Relaxed surfaces of Zr4C3O (Pm-3m)

Miller indices refer to the conventional cell with roughly a = 4.7 Å. A slab's termination, or an adsorbate's site, needn't be the most stable one. Unless it was free, the lattice is the bulk crystal's, which may come from another functional.

A (100) slab (6 C, 2 O and 8 Zr atoms), relaxed in RPBE with the first 8 atoms held:
16
Lattice="4.7027 0 0 0 4.7027 0 0 0 22.054" pbc="T T F"
C 2.351 2.351 6.156
O 0 0 6.283
Zr 2.351 0 6.39
Zr 0 2.351 6.39
Zr 0 0 8.601
C 2.351 0 8.601
C 0 2.351 8.601
Zr 2.351 2.351 8.601
Zr 2.351 0 10.922
Zr 0 2.351 10.922
O 0 0 11.036
C 2.351 2.351 10.99
Zr 2.351 2.351 13.206
Zr 0 0 13.254
C 2.351 0 13.295
C 0 2.351 13.295

A (100) slab (6 C, 2 O and 8 Zr atoms), relaxed in RPBE with the first 8 atoms held:
16
Lattice="4.7027 0 0 0 4.7027 0 0 0 22.054" pbc="T T F"
Zr 0 0 6.326
C 2.351 0 6.258
C 0 2.351 6.258
Zr 2.351 2.351 6.351
O 0 0 8.601
Zr 2.351 0 8.601
Zr 0 2.351 8.601
C 2.351 2.351 8.601
Zr 0 0 10.925
Zr 2.351 2.351 10.912
C 2.351 0 10.998
C 0 2.351 10.998
Zr 2.351 0 13.173
Zr 0 2.351 13.173
O 0 0 13.267
C 2.351 2.351 13.399

A (100) slab with H added as an adsorbate (12 C, 1 H, 4 O and 16 Zr atoms), relaxed in RPBE with the first 16 atoms held:
33
Lattice="4.7027 4.7027 0 -4.7027 4.7027 0 0 0 22.054" pbc="T T F"
C -2.351 2.351 6.156
C 2.351 2.351 6.156
O 0 0 6.283
O 0 4.703 6.283
Zr 0 2.351 6.39
Zr -2.351 4.703 6.39
Zr 2.351 4.703 6.39
Zr 0 7.054 6.39
Zr 0 0 8.601
Zr -2.351 2.351 8.601
C 0 2.351 8.601
Zr 2.351 2.351 8.601
C -2.351 4.703 8.601
Zr 0 4.703 8.601
C 2.351 4.703 8.601
C 0 7.054 8.601
Zr -0.001 2.351 10.909
Zr -2.35 4.704 10.912
Zr 2.353 4.701 10.912
Zr 0 7.054 10.895
O 0.002 0.003 11.024
C -2.345 2.351 10.992
C 2.346 2.351 10.998
O 0.002 4.699 11.025
Zr 0.006 4.761 13.216
Zr -2.321 7.054 13.195
Zr 2.331 7.055 13.188
Zr 0.006 9.347 13.215
C 0.016 2.353 13.35
C -2.341 4.703 13.294
C 2.362 4.704 13.294
C 0.01 7.055 13.309
H -0.216 2.318 14.457

A (100) slab with H added as an adsorbate (12 C, 1 H, 4 O and 16 Zr atoms), relaxed in RPBE with the first 16 atoms held:
33
Lattice="4.7027 4.7027 0 -4.7027 4.7027 0 0 0 22.054" pbc="T T F"
Zr 0 0 6.326
C 0 2.351 6.258
C -2.351 4.703 6.258
Zr 0 4.703 6.326
C 2.351 4.703 6.258
C 0 7.054 6.258
Zr -2.351 2.351 6.351
Zr 2.351 2.351 6.351
O 0 0 8.601
C -2.351 2.351 8.601
Zr 0 2.351 8.601
C 2.351 2.351 8.601
Zr -2.351 4.703 8.601
O 0 4.703 8.601
Zr 2.351 4.703 8.601
Zr 0 7.054 8.601
Zr -0.002 0.002 10.923
Zr -2.351 2.351 10.915
Zr 2.347 2.355 10.896
Zr 0.005 4.698 10.921
C -0.004 2.351 10.987
C -2.35 4.7 10.988
C 2.352 4.707 10.987
C 0.003 7.053 10.988
Zr -2.342 4.752 13.147
Zr -0.049 7.045 13.147
Zr 0.046 2.343 13.161
Zr 2.36 4.656 13.161
O -4.692 4.692 13.265
O 0.006 4.697 13.268
C -2.346 7.048 13.389
C -2.33 2.33 13.532
H -2.672 2.672 14.565
